Relaxed structures from a DFT study of interstitial O in a stack of amorphous Al2O3 between W(110) electrodes

They can include metastable forms and reference structures, such as a clean host or a free molecule. Learned potentials proposed many of the starting structures, and made any amorphous part.

A periodic cell (Al66O100W80), relaxed in r2SCAN:
246
Lattice="10.3903 0 0 -0.9665 10.9352 0 0.3801 0.9624 27.1778" pbc="T T T"
W 9.999 0.791 0.026
W 1.925 2.963 0.038
W 2.122 0.193 0.058
W 6.878 7.096 0.097
W 1.376 8.496 0.094
W 9.215 9.008 0.088
W 6.476 9.845 0.108
W 4.406 5.008 0.151
W 0.476 4.704 2.146
W 0.743 1.942 2.198
W 8.482 2.637 2.17
W 5.843 3.317 2.24
W 3.165 3.928 2.19
W 8.246 5.367 2.169
W 2.933 6.765 2.201
W 0.254 7.409 2.184
W 2.671 9.473 2.225
W 7.741 10.844 2.229
W 6.046 0.596 2.258
W 3.421 1.242 2.254
W 5.592 6.073 2.26
W 7.992 8.105 2.265
W 5.306 8.8 2.269
W -0.005 10.157 2.29
W 1.833 5.57 4.262
W 9.674 3.664 4.448
W 4.377 5.035 4.447
W 2.172 0.252 4.493
W 9.899 0.952 4.492
W 7.261 1.612 4.47
W 4.606 2.294 4.468
W 1.942 2.96 4.455
W 7.035 4.352 4.455
W 9.386 6.43 4.463
W 6.764 7.094 4.483
W 4.097 7.783 4.479
W 1.446 8.48 4.472
W 9.153 9.174 4.511
W 6.514 9.827 4.512
W 3.861 10.503 4.511
O 0.806 6.747 5.447
W 3.378 1.298 6.736
W 0.741 1.983 6.745
W 8.453 2.658 6.716
W 5.804 3.341 6.664
W 3.152 4.008 6.672
W 0.446 4.687 6.726
W 8.195 5.44 6.698
W 5.534 6.069 6.687
W 6.05 0.607 6.756
W 2.918 6.78 6.773
W 7.944 8.159 6.785
W 5.319 8.82 6.758
W 2.625 9.507 6.763
W -0.005 10.202 6.791
W 7.734 10.866 6.777
W 0.082 7.605 7.046
W 9.627 3.771 8.796
W 1.723 5.668 8.838
W 9.909 0.9 8.946
W 7.203 1.715 8.928
W 4.565 2.234 8.939
W 1.947 3.051 8.942
W 6.978 4.317 8.904
W 4.313 4.981 8.902
W 4.04 7.666 8.928
W 3.831 10.47 8.941
W 6.778 7.097 8.975
W 6.508 9.764 9.022
W 1.28 11.126 9.049
W 9.426 6.451 9.063
W 1.508 8.52 9.141
W 9.099 9.259 9.166
O 0.216 2.527 10.127
O 2.936 1.85 10.344
O 0.809 6.86 10.332
O 8.24 0.607 10.411
O 5.051 9.998 10.473
Al 5.664 3.487 11.12
Al 5.267 6.409 11.116
Al 8.098 4.95 11.196
Al 7.766 7.721 11.322
O 8.58 9.303 11.322
Al 6.125 0.492 11.608
Al 2.154 7.078 11.623
Al 2 10.09 11.654
Al 0.126 2.781 11.854
O 6.364 5.018 12.118
O 3.715 6.124 12.139
O 8.759 6.466 12.149
Al 8.027 10.8 12.131
Al 3.04 1.894 12.216
O 6.332 2.188 12.204
O 9.414 4.088 12.197
O 1.756 3.211 12.33
O 4.206 3.368 12.359
O 3.476 11.157 12.383
O 1.003 11.374 12.445
O 9.918 1.311 12.516
O 6.223 7.505 12.568
O 1.629 8.576 12.642
O 1.336 5.856 12.692
O 6.347 10.487 12.664
Al 2.768 4.652 12.845
Al 10.038 5.564 12.982
Al 5.92 9.019 13.504
Al 5.35 2.637 13.696
Al 6.137 5.848 13.682
Al 0.753 0.548 13.756
O 8.837 10.293 13.879
O 4.278 9.304 14.117
O 3.668 1.743 14.251
Al 0.904 8.552 14.302
Al 3.729 11.075 14.407
O 6.101 1.235 14.59
O 0.859 2.193 14.61
O 5.625 4.187 14.59
O 2.902 4.363 14.607
O 9.951 5.112 14.689
O 4.882 6.636 14.761
O 0.889 10.256 14.847
O 8.183 3.095 14.915
O 7.444 6.003 14.912
O 9.719 7.854 14.931
O 6.912 8.626 14.914
Al 9.916 3.347 15.056
Al 3.829 7.99 15.247
Al 8.551 9.231 15.231
O 2.107 7.72 15.288
Al 2.562 2.672 15.385
Al 7.455 1.568 15.749
Al 7.049 4.278 15.818
Al 4.146 4.965 15.847
Al 9.117 6.323 15.812
Al 6.283 7.252 16.001
O 3.36 10.595 16.197
O 9.204 1.29 16.402
Al 1.589 10.508 16.502
O 2.005 1.257 16.699
O 3.563 3.421 16.739
O 0.322 3.45 16.703
O 4.893 8.351 16.656
O 6.175 10.973 16.735
O 6.585 2.795 16.759
O 5.834 5.469 16.779
O 3.243 6.147 16.925
O 8.759 9.682 16.928
Al 0.36 1.726 17.145
O 8.336 4.941 17.064
Al 1.696 7.202 17.054
O 0.139 6.232 17.162
O 7.701 7.309 17.154
Al 4.789 10.038 17.216
O 1.28 8.999 17.349
Al 9.934 4.622 17.736
Al 7.726 11.063 17.75
Al 6.931 5.806 18.203
Al 8.479 8.521 18.315
Al 6.424 2.57 18.442
Al 3.388 3.107 18.448
O 10.332 0.892 18.671
Al 3.759 6.361 18.665
O 2.327 7.383 18.83
O 7.763 1.49 18.894
O 4.758 2.021 18.899
O 5.477 6.759 19.021
O 7.364 9.753 18.994
O 4.662 10.251 18.985
O 6.638 4.229 19.144
O 1.815 10.751 19.149
O 9.774 3.742 19.221
Al 1.409 8.9 19.204
O 1.907 2.589 19.287
O 3.528 4.687 19.273
O -0.353 8.342 19.321
O 7.956 6.975 19.607
Al 1.395 0.903 19.725
Al 3.541 11.375 19.772
Al 8.901 2.163 20.134
Al 6.274 10.473 20.244
Al 0.75 3.762 20.441
Al 9.572 7.062 20.445
Al 6.323 7.297 20.453
Al 6.514 4.146 20.904
O 0.117 5.563 20.9
O 10.385 2.335 21.148
Al 3.579 4.724 21.069
O 1.836 8.81 21.058
O 5.08 11.672 21.094
O 3.71 6.435 21.238
O 6.099 8.868 21.229
O 7.654 11.494 21.184
O 3.629 0.771 21.317
O 7.687 2.942 21.277
O 0.108 10.968 21.25
O 4.896 3.57 21.416
O 6.596 5.836 21.472
O 2.143 3.875 21.609
Al 1.628 10.368 21.911
Al 2.74 7.612 22.06
Al 4.755 1.883 22.154
O 9.472 7.51 22.156
Al 10.277 0.911 22.332
Al 7.408 1.363 22.363
Al -0.053 5.921 22.688
O 3.866 8.803 22.813
Al 7.177 6.069 23.114
Al 5.741 9.054 23.067
O 8.663 5.141 23.201
O 1.556 6.715 23.152
O 6.083 2.105 23.332
Al 2.082 3.231 23.291
O 6.384 10.687 23.413
O 1.168 1.675 23.475
O 8.923 1.892 23.465
O 7.187 7.84 23.474
Al 8.908 8.519 23.542
O 9.023 10.304 23.467
O 3.591 2.064 23.626
O 0.519 4.378 23.749
O 1.84 10.252 23.666
O 3.073 4.567 24.035
Al 9.214 3.636 24.064
O 5.763 5.704 24.064
Al 3.413 9.514 24.434
Al 7.747 11.071 24.505
Al 1.353 11.752 24.579
Al 1.795 5.667 24.654
Al 5.078 1.962 24.812
O 9.675 7.618 24.85
O 5.116 8.673 24.819
O 4.006 11.104 25.046
Al 4.551 4.715 25.055
Al 5.814 7.096 25.265
O 8.508 4.017 25.694
O 2.8 8.51 25.825
O 7.879 9.728 25.836
O 8.639 1.296 25.918
W 9.892 7.298 26.696
W 7.626 2.628 27.139
W 10.084 4.584 27.145
W 2.112 6.636 27.066
W 4.535 8.693 27.146
W 4.254 11.399 27.141
W 5.058 3.182 27.154
W 7.425 5.37 27.163

A periodic cell (Al66O100W80), relaxed in r2SCAN:
246
Lattice="10.3903 0 0 -0.9665 10.9352 0 0.3801 0.9624 27.1778" pbc="T T T"
W 2.093 0.234 0.044
W 1.88 2.996 0.058
W 6.836 7.123 0.09
W 1.341 8.539 0.073
W 9.178 9.045 0.058
W 6.439 9.883 0.091
W 4.361 5.032 0.164
W 6.022 0.63 2.249
W 3.388 1.286 2.249
W 0.714 1.99 2.207
W 8.459 2.661 2.169
W 5.805 3.346 2.249
W 3.123 3.999 2.243
W 0.457 4.742 2.184
W 8.215 5.384 2.177
W 2.885 6.789 2.226
W 0.196 7.429 2.16
W 7.961 8.116 2.241
W 2.649 9.498 2.205
W -0.058 10.215 2.229
W 7.706 10.872 2.213
W 5.558 6.088 2.273
W 5.293 8.825 2.253
W 1.269 8.556 4.296
W 1.644 5.685 4.431
W 4.144 7.785 4.441
W 2.153 0.28 4.474
W 9.886 0.967 4.48
W 7.24 1.62 4.467
W 4.586 2.314 4.477
W 1.912 3.012 4.47
W 9.642 3.68 4.457
W 7.011 4.353 4.452
W 4.326 5.057 4.482
W 9.407 6.42 4.48
W 6.762 7.098 4.481
W 9.127 9.169 4.478
W 6.504 9.835 4.501
W 3.859 10.552 4.488
O 2.51 7.929 5.633
W 3.376 1.295 6.74
W 0.741 1.948 6.738
W 8.472 2.654 6.717
W 5.803 3.329 6.676
W 3.159 3.968 6.716
W 0.485 4.708 6.71
W 8.2 5.407 6.673
W 5.567 6.051 6.701
W 6.067 0.606 6.759
W 0.167 7.437 6.797
W 7.984 8.136 6.759
W 5.367 8.808 6.784
W 2.657 9.567 6.79
W -0.002 10.164 6.759
W 7.738 10.848 6.752
W 2.957 6.601 6.962
W 9.609 3.729 8.809
W 9.914 0.856 8.934
W 7.214 1.682 8.92
W 7.015 4.291 8.912
W 1.735 5.573 8.933
W 4.581 2.203 8.959
W 1.94 2.984 8.951
W 4.341 4.914 8.973
W 9.476 6.448 8.953
W 6.815 7.063 8.965
W 4.076 7.646 8.994
W 9.163 9.19 9.04
W 6.539 9.745 9.039
W 3.864 10.454 8.958
W 1.298 11.064 9.038
W 1.521 8.457 9.096
O 0.212 2.484 10.126
O 2.951 1.795 10.342
O 0.787 6.838 10.324
O 8.285 0.564 10.379
O 5.091 9.943 10.497
Al 5.687 3.47 11.133
Al 5.309 6.382 11.14
Al 8.132 4.945 11.195
Al 7.825 7.701 11.298
O 8.597 9.284 11.298
Al 6.137 0.465 11.608
Al 2.184 7.053 11.6
Al 2.011 10.062 11.643
Al 0.147 2.752 11.853
O 6.403 4.992 12.127
O 8.79 6.447 12.149
Al 8.056 10.763 12.126
Al 3.063 1.86 12.217
O 6.352 2.162 12.203
O 9.446 4.07 12.184
O 3.754 6.104 12.161
O 1.78 3.18 12.324
O 4.226 3.341 12.365
O 3.487 11.137 12.376
O 1.015 11.344 12.437
O 9.932 1.286 12.514
O 6.247 7.479 12.559
O 1.647 8.55 12.628
O 1.367 5.829 12.67
O 6.372 10.475 12.663
Al 2.795 4.627 12.837
Al 10.07 5.544 12.971
Al 5.943 8.998 13.489
Al 5.369 2.619 13.698
Al 6.158 5.832 13.684
Al 0.77 0.527 13.752
O 8.862 10.265 13.871
O 4.3 9.288 14.107
O 3.683 1.72 14.249
Al 0.921 8.537 14.29
Al 3.747 11.055 14.405
O 6.117 1.218 14.589
O 0.873 2.174 14.606
O 5.64 4.172 14.59
O 2.918 4.343 14.602
O 9.974 5.095 14.678
O 4.903 6.623 14.761
O 0.909 10.24 14.838
O 8.197 3.084 14.911
O 7.464 5.989 14.912
O 9.739 7.837 14.927
O 6.928 8.609 14.907
Al 9.931 3.331 15.05
Al 3.848 7.977 15.24
Al 8.567 9.211 15.227
O 2.124 7.711 15.28
Al 2.58 2.656 15.381
Al 7.47 1.556 15.747
Al 7.065 4.267 15.819
Al 4.161 4.952 15.842
Al 9.138 6.304 15.8
Al 6.298 7.241 15.998
O 3.377 10.578 16.191
O 9.22 1.277 16.391
Al 1.607 10.494 16.492
O 2.024 1.243 16.692
O 0.335 3.436 16.698
O 3.574 3.411 16.739
O 4.907 8.34 16.652
O 6.19 10.964 16.735
O 6.599 2.785 16.756
O 5.847 5.458 16.778
O 3.255 6.138 16.916
O 8.769 9.67 16.922
Al 1.709 7.195 17.045
Al 0.376 1.711 17.131
O 8.352 4.933 17.059
O 0.156 6.219 17.151
O 7.707 7.301 17.159
Al 4.805 10.028 17.214
O 1.289 8.99 17.342
Al 9.949 4.612 17.729
Al 7.744 11.058 17.747
Al 6.943 5.804 18.202
Al 8.487 8.515 18.311
Al 6.434 2.568 18.44
Al 3.397 3.105 18.451
O 10.352 0.879 18.655
Al 3.77 6.357 18.651
O 2.341 7.379 18.821
O 7.779 1.492 18.89
O 4.769 2.021 18.899
O 5.483 6.755 19.019
O 7.379 9.752 18.993
O 4.675 10.25 18.981
O 6.646 4.229 19.141
O 1.831 10.742 19.148
O 9.783 3.743 19.219
Al 1.418 8.893 19.197
O 1.917 2.585 19.291
O 3.53 4.689 19.272
O -0.344 8.335 19.313
O 7.96 6.974 19.611
Al 1.41 0.894 19.71
Al 3.559 11.374 19.776
Al 8.899 2.176 20.138
Al 6.284 10.476 20.238
Al 0.752 3.765 20.443
Al 9.576 7.066 20.446
Al 6.326 7.301 20.45
Al 6.508 4.154 20.902
O 0.116 5.567 20.904
Al 3.575 4.732 21.067
O 1.829 8.808 21.053
O 5.083 11.676 21.083
O 10.376 2.349 21.154
O 6.097 8.874 21.22
O 0.111 10.979 21.244
O 7.655 11.503 21.183
O 3.634 0.773 21.316
O 7.68 2.949 21.275
O 3.707 6.438 21.25
O 4.891 3.577 21.414
O 6.588 5.841 21.475
O 2.141 3.882 21.612
Al 1.629 10.369 21.902
Al 2.734 7.619 22.061
Al 4.742 1.897 22.155
O 9.476 7.522 22.155
Al 10.275 0.921 22.325
Al 7.399 1.372 22.355
Al -0.06 5.93 22.689
O 3.856 8.823 22.8
Al 7.164 6.085 23.118
Al 5.737 9.063 23.055
O 8.651 5.157 23.203
O 1.547 6.729 23.16
O 6.073 2.114 23.329
Al 2.069 3.247 23.297
O 6.373 10.7 23.402
O 1.159 1.688 23.472
O 8.912 1.907 23.463
O 7.183 7.858 23.456
Al 8.9 8.534 23.533
O 9.015 10.32 23.463
O 3.58 2.081 23.627
O 1.832 10.262 23.659
O 0.508 4.392 23.753
O 3.057 4.584 24.044
Al 9.201 3.653 24.068
O 5.75 5.723 24.072
Al 3.411 9.53 24.427
Al 7.734 11.095 24.492
Al 1.342 11.757 24.569
Al 1.783 5.688 24.664
Al 5.068 1.986 24.812
O 5.103 8.687 24.802
O 9.649 7.642 24.858
O 3.989 11.126 25.045
Al 4.536 4.731 25.057
Al 5.772 7.11 25.275
O 8.486 4.053 25.697
O 2.782 8.544 25.825
O 7.837 9.759 25.823
O 8.607 1.329 25.904
W 9.862 7.332 26.707
W 7.591 2.656 27.134
W 10.047 4.61 27.15
W 2.073 6.66 27.087
W 4.225 11.433 27.133
W 10.346 1.799 27.174
W 5.022 3.219 27.162
W 7.393 5.404 27.174
W 4.49 8.713 27.166

A periodic cell (Al66O100W80), relaxed in r2SCAN:
246
Lattice="10.3903 0 0 -0.9665 10.9352 0 0.3801 0.9624 27.1778" pbc="T T T"
W 9.978 0.83 0.01
W 1.889 3.001 0.041
W 2.104 0.226 0.06
W 6.831 7.144 0.075
W 1.346 8.53 0.096
W 9.192 9.05 0.077
W 6.452 9.881 0.093
W 4.355 5.041 0.151
W 8.437 2.664 2.13
W 0.443 4.762 2.142
W 8.186 5.426 2.101
W 6.028 0.624 2.25
W 0.713 1.977 2.174
W 5.796 3.347 2.228
W 3.11 4 2.234
W 2.886 6.788 2.227
W 0.226 7.446 2.206
W 7.97 8.127 2.246
W 2.653 9.496 2.233
W 7.719 10.862 2.22
W 3.394 1.275 2.256
W 5.544 6.098 2.267
W 5.286 8.823 2.265
W -0.017 10.189 2.286
W 9.505 3.854 4.255
W 6.972 4.379 4.429
W 1.673 5.745 4.448
W 2.192 0.24 4.49
W 9.89 0.937 4.473
W 7.248 1.624 4.454
W 4.588 2.31 4.465
W 1.954 2.993 4.452
W 4.318 5.064 4.468
W 9.395 6.458 4.466
W 6.749 7.111 4.471
W 4.09 7.794 4.484
W 1.44 8.463 4.493
W 9.175 9.161 4.501
W 6.519 9.838 4.503
W 3.866 10.512 4.505
O 0.13 2.676 5.44
W 6.078 0.584 6.745
W 3.417 1.275 6.747
W 8.427 2.645 6.749
W 5.81 3.324 6.662
W 3.154 3.989 6.69
W 0.509 4.74 6.725
W 8.195 5.421 6.676
W 5.541 6.053 6.684
W 2.889 6.759 6.725
W 2.66 9.478 6.749
W 0.23 7.43 6.751
W 7.977 8.135 6.754
W 5.339 8.794 6.754
W 0.027 10.135 6.789
W 7.761 10.829 6.779
W 0.881 1.818 7.028
W 9.633 3.733 8.813
W 1.728 5.642 8.824
W 7.227 1.682 8.899
W 4.607 2.198 8.937
W 7 4.314 8.906
W 4.336 4.991 8.881
W 3.865 10.452 8.929
W 9.922 0.832 8.994
W 1.979 3.029 9.021
W 9.452 6.433 8.95
W 6.823 7.062 8.967
W 4.086 7.657 8.955
W 6.551 9.759 9.044
W 1.523 8.433 9.07
W 9.176 9.168 9.056
W 1.349 11.023 9.109
O 0.21 2.486 10.156
O 0.818 6.824 10.305
O 2.99 1.813 10.364
O 8.109 0.541 10.459
O 5.031 9.906 10.474
Al 5.693 3.477 11.126
Al 5.289 6.408 11.126
Al 8.126 4.951 11.183
Al 7.816 7.705 11.301
O 8.59 9.286 11.316
Al 6.194 0.452 11.574
Al 2.163 7.052 11.604
Al 2.033 10.078 11.655
Al 0.139 2.754 11.878
O 6.385 4.998 12.112
O 3.727 6.1 12.125
Al 3.076 1.867 12.233
O 6.352 2.161 12.187
O 9.433 4.072 12.189
O 8.777 6.449 12.153
Al 8.036 10.747 12.167
O 1.781 3.187 12.321
O 4.232 3.355 12.354
O 3.514 11.136 12.383
O 9.925 1.273 12.509
O 1.028 11.355 12.455
O 6.229 7.469 12.558
O 1.65 8.553 12.624
O 1.351 5.836 12.682
O 6.355 10.444 12.689
Al 2.787 4.632 12.836
Al 10.054 5.545 12.979
Al 5.921 8.973 13.502
Al 5.379 2.617 13.685
Al 6.155 5.824 13.679
Al 0.77 0.525 13.756
O 8.851 10.271 13.886
O 4.283 9.271 14.116
O 3.687 1.729 14.239
Al 0.918 8.533 14.286
Al 3.758 11.052 14.385
O 6.122 1.221 14.585
O 0.869 2.18 14.597
O 5.643 4.168 14.584
O 2.917 4.348 14.599
O 9.968 5.094 14.686
O 4.895 6.615 14.757
O 0.9 10.235 14.838
O 8.196 3.082 14.911
O 7.459 5.983 14.91
O 9.733 7.834 14.924
O 6.924 8.597 14.909
Al 9.929 3.331 15.058
Al 8.56 9.205 15.232
O 2.113 7.704 15.282
Al 3.837 7.964 15.253
Al 2.581 2.658 15.377
Al 7.47 1.555 15.747
Al 7.063 4.264 15.817
Al 4.159 4.953 15.84
Al 9.131 6.305 15.804
Al 6.294 7.234 15.999
O 3.378 10.585 16.182
O 9.222 1.28 16.395
Al 1.609 10.496 16.486
O 2.022 1.246 16.683
O 0.337 3.437 16.702
O 3.572 3.414 16.736
O 4.906 8.338 16.655
O 6.193 10.962 16.732
O 6.599 2.784 16.756
O 5.845 5.456 16.776
O 3.256 6.146 16.913
O 8.768 9.668 16.923
Al 1.702 7.197 17.049
Al 0.379 1.713 17.138
O 8.35 4.929 17.059
O 0.151 6.221 17.157
O 7.709 7.297 17.154
Al 4.803 10.03 17.208
O 1.294 8.995 17.343
Al 9.947 4.611 17.731
Al 7.745 11.057 17.747
Al 6.942 5.801 18.202
Al 8.485 8.514 18.312
Al 6.433 2.567 18.441
Al 3.397 3.109 18.448
O 10.353 0.877 18.659
Al 3.769 6.361 18.653
O 2.337 7.38 18.823
O 7.777 1.49 18.891
O 4.767 2.025 18.898
O 5.485 6.756 19.016
O 7.378 9.752 18.992
O 4.673 10.255 18.976
O 6.646 4.228 19.141
O 1.829 10.748 19.148
O 9.78 3.742 19.22
Al 1.419 8.899 19.197
O 1.915 2.587 19.285
O 3.53 4.692 19.269
O -0.343 8.339 19.31
O 7.962 6.978 19.605
Al 1.41 0.898 19.717
Al 3.556 11.377 19.775
Al 8.9 2.175 20.139
Al 6.283 10.481 20.234
Al 0.753 3.767 20.442
Al 9.579 7.067 20.441
Al 6.327 7.305 20.448
Al 6.511 4.156 20.902
O 0.119 5.569 20.898
Al 3.577 4.735 21.066
O 1.83 8.814 21.053
O 5.083 11.68 21.083
O 10.381 2.348 21.151
O 3.709 6.443 21.244
O 6.094 8.878 21.216
O 0.114 10.98 21.249
O 7.655 11.504 21.181
O 3.634 0.777 21.316
O 7.682 2.951 21.276
O 4.893 3.581 21.413
O 6.593 5.845 21.47
O 2.143 3.883 21.608
Al 1.633 10.374 21.909
O 9.478 7.525 22.148
Al 2.736 7.623 22.058
Al 4.745 1.899 22.155
Al 10.279 0.923 22.328
Al 7.4 1.373 22.355
Al -0.056 5.933 22.684
O 3.853 8.832 22.798
Al 7.171 6.089 23.113
Al 5.736 9.069 23.052
O 8.658 5.16 23.195
O 1.551 6.732 23.155
O 6.075 2.116 23.329
Al 2.073 3.25 23.295
O 7.184 7.862 23.449
O 6.376 10.703 23.402
O 1.161 1.693 23.476
O 8.915 1.908 23.462
Al 8.9 8.539 23.524
O 9.016 10.324 23.461
O 3.583 2.085 23.627
O 0.511 4.395 23.747
O 1.835 10.272 23.666
O 3.062 4.59 24.036
Al 9.205 3.653 24.059
O 5.758 5.72 24.062
Al 3.412 9.537 24.43
Al 7.737 11.098 24.492
Al 1.345 11.769 24.579
Al 1.787 5.691 24.659
Al 5.068 1.986 24.813
O 9.656 7.651 24.845
O 5.104 8.69 24.795
Al 4.542 4.735 25.051
O 3.999 11.129 25.051
Al 5.77 7.112 25.264
O 8.478 4.053 25.682
O 2.786 8.554 25.83
O 7.85 9.764 25.823
O 8.61 1.329 25.907
W 9.871 7.35 26.693
W 7.583 2.663 27.11
W 10.061 4.613 27.114
W 7.382 5.413 27.15
W 2.07 6.68 27.078
W 4.229 11.432 27.146
W 5.016 3.222 27.16
W 4.497 8.722 27.172

A periodic cell (Al66O100W80), relaxed in r2SCAN:
246
Lattice="10.3903 0 0 -0.9665 10.9352 0 0.3801 0.9624 27.1778" pbc="T T T"
W 9.992 0.82 0.012
W 2.108 0.221 0.06
W 1.902 2.989 0.059
W 6.857 7.125 0.09
W 1.355 8.526 0.095
W 9.201 9.041 0.087
W 6.463 9.875 0.101
W 4.38 5.037 0.158
W 8.456 2.666 2.085
W 0.482 4.773 2.142
W 5.994 0.594 2.226
W 0.728 1.984 2.209
W 5.822 3.342 2.243
W 3.134 4.009 2.24
W 8.233 5.393 2.157
W 2.904 6.785 2.234
W 0.246 7.45 2.215
W 2.654 9.489 2.23
W 7.718 10.864 2.227
W 3.385 1.277 2.254
W 5.571 6.093 2.264
W 7.982 8.122 2.258
W 5.288 8.805 2.264
W -0.017 10.189 2.284
W 7.032 1.484 4.432
W 9.838 3.884 4.392
W 6.986 4.4 4.44
W 2.169 0.255 4.495
W 9.944 0.914 4.501
W 4.555 2.3 4.469
W 1.933 3.017 4.472
W 4.355 5.061 4.472
W 1.729 5.788 4.457
W 9.424 6.468 4.477
W 6.764 7.089 4.486
W 4.11 7.798 4.49
W 1.436 8.47 4.496
W 9.176 9.156 4.509
W 6.517 9.818 4.505
W 3.814 10.48 4.508
O 8.656 2.433 4.861
W 3.385 1.293 6.741
W 5.797 3.34 6.675
W 3.16 4.01 6.689
W 0.485 4.72 6.71
W 8.209 5.431 6.689
W 5.552 6.061 6.709
W 2.88 6.761 6.738
W 6.06 0.59 6.775
W 0.786 1.948 6.794
W 0.232 7.464 6.763
W 7.977 8.14 6.76
W 5.32 8.786 6.763
W 2.651 9.492 6.751
W 0.019 10.158 6.788
W 7.746 10.811 6.795
W 8.47 2.654 6.854
W 1.755 5.656 8.846
W 4.568 2.216 8.941
W 9.636 3.768 8.85
W 6.993 4.307 8.922
W 4.327 5.005 8.894
W 9.46 6.458 8.947
W 3.855 10.469 8.925
W 9.929 0.856 8.959
W 7.205 1.688 8.96
W 1.944 3.036 8.955
W 6.811 7.079 8.972
W 4.094 7.678 8.98
W 6.552 9.756 9.039
W 1.298 11.09 9.04
W 1.528 8.479 9.076
W 9.171 9.179 9.054
O 0.22 2.497 10.143
O 2.947 1.836 10.342
O 0.826 6.838 10.299
O 8.268 0.548 10.396
O 5.042 9.941 10.469
Al 5.675 3.477 11.13
Al 5.287 6.429 11.14
Al 8.113 4.966 11.195
Al 7.827 7.717 11.295
O 8.607 9.295 11.313
Al 6.105 0.454 11.605
Al 2.166 7.067 11.604
Al 1.983 10.074 11.639
Al 0.13 2.764 11.867
O 6.377 5.001 12.119
O 3.727 6.106 12.139
Al 8.035 10.769 12.133
Al 3.043 1.878 12.214
O 6.327 2.156 12.195
O 9.428 4.084 12.185
O 8.773 6.46 12.159
O 1.763 3.198 12.331
O 4.213 3.355 12.355
O 3.466 11.131 12.381
O 0.996 11.363 12.437
O 9.908 1.296 12.519
O 6.221 7.481 12.563
O 1.625 8.56 12.627
O 1.346 5.847 12.679
O 6.346 10.464 12.652
Al 2.775 4.641 12.84
Al 10.052 5.554 12.979
Al 5.922 8.996 13.494
Al 5.353 2.622 13.694
Al 6.142 5.833 13.682
Al 0.751 0.536 13.755
O 8.837 10.28 13.881
O 4.281 9.288 14.113
O 3.67 1.73 14.245
Al 0.905 8.541 14.291
Al 3.73 11.057 14.402
O 6.103 1.22 14.587
O 0.859 2.184 14.605
O 5.628 4.173 14.587
O 2.905 4.353 14.603
O 9.957 5.101 14.685
O 4.884 6.622 14.762
O 0.893 10.245 14.837
O 8.183 3.086 14.912
O 7.447 5.991 14.912
O 9.722 7.843 14.929
O 6.913 8.611 14.908
Al 9.917 3.337 15.056
Al 3.831 7.977 15.247
Al 8.551 9.216 15.23
O 2.107 7.714 15.283
Al 2.565 2.663 15.38
Al 7.456 1.558 15.747
Al 7.051 4.269 15.818
Al 4.147 4.958 15.844
Al 9.12 6.311 15.806
Al 6.284 7.242 15.998
O 3.361 10.585 16.191
O 9.207 1.284 16.398
Al 1.591 10.5 16.493
O 2.008 1.249 16.691
O 0.324 3.442 16.702
O 3.562 3.416 16.738
O 4.895 8.343 16.654
O 6.177 10.966 16.734
O 6.586 2.787 16.757
O 5.834 5.46 16.778
O 3.243 6.145 16.92
O 8.757 9.675 16.925
Al 1.694 7.2 17.05
Al 0.363 1.718 17.141
O 8.338 4.934 17.061
O 0.14 6.225 17.158
O 7.699 7.302 17.154
Al 4.791 10.032 17.214
O 1.278 8.996 17.345
Al 9.936 4.616 17.733
Al 7.73 11.059 17.748
Al 6.931 5.804 18.202
Al 8.476 8.517 18.313
Al 6.423 2.569 18.441
Al 3.387 3.109 18.449
O 10.337 0.886 18.665
Al 3.758 6.362 18.659
O 2.328 7.384 18.825
O 7.765 1.49 18.892
O 4.758 2.023 18.899
O 5.475 6.758 19.019
O 7.366 9.753 18.993
O 4.662 10.253 18.982
O 6.637 4.23 19.142
O 1.816 10.75 19.15
O 9.772 3.744 19.221
Al 1.408 8.901 19.201
O 1.907 2.589 19.287
O 3.523 4.691 19.271
O -0.354 8.341 19.316
O 7.953 6.977 19.606
Al 1.396 0.903 19.722
Al 3.543 11.377 19.774
Al 8.896 2.169 20.135
Al 6.275 10.479 20.241
Al 0.747 3.767 20.442
Al 9.568 7.066 20.444
Al 6.318 7.302 20.451
Al 6.507 4.153 20.903
O 0.111 5.568 20.901
O 10.379 2.342 21.148
Al 3.572 4.731 21.068
O 1.829 8.814 21.056
O 5.076 11.678 21.09
O 3.704 6.441 21.24
O 6.093 8.875 21.225
O 7.65 11.501 21.183
O 3.626 0.776 21.318
O 7.681 2.948 21.274
O 0.106 10.975 21.251
O 4.889 3.577 21.414
O 6.588 5.842 21.473
O 2.137 3.882 21.61
Al 1.625 10.373 21.91
Al 2.733 7.62 22.06
Al 4.745 1.894 22.155
O 9.467 7.52 22.153
Al 10.274 0.921 22.332
Al 7.401 1.373 22.359
Al -0.061 5.93 22.688
O 3.857 8.818 22.807
Al 7.165 6.081 23.116
Al 5.735 9.066 23.061
O 8.652 5.154 23.201
O 1.547 6.728 23.153
O 6.075 2.118 23.329
Al 2.072 3.247 23.296
O 6.376 10.7 23.408
O 1.16 1.688 23.477
O 8.914 1.907 23.463
O 7.18 7.854 23.468
Al 8.9 8.533 23.536
O 9.015 10.318 23.465
O 3.582 2.08 23.628
O 1.834 10.265 23.667
O 0.509 4.392 23.751
O 3.061 4.586 24.035
Al 9.205 3.651 24.066
O 5.75 5.722 24.067
Al 3.41 9.53 24.432
Al 7.738 11.09 24.5
Al 1.347 11.764 24.579
Al 1.786 5.687 24.659
Al 5.07 1.988 24.812
O 9.666 7.636 24.848
O 5.107 8.691 24.811
O 3.999 11.125 25.04
Al 4.535 4.738 25.059
Al 5.795 7.115 25.268
O 8.494 4.054 25.696
O 2.79 8.54 25.829
O 7.859 9.755 25.83
O 8.628 1.323 25.911
W 9.883 7.345 26.697
W 7.608 2.66 27.126
W 10.085 4.608 27.133
W 2.104 6.684 27.063
W 4.233 11.425 27.127
W 5.03 3.215 27.157
W 7.403 5.416 27.161
W 4.514 8.715 27.161
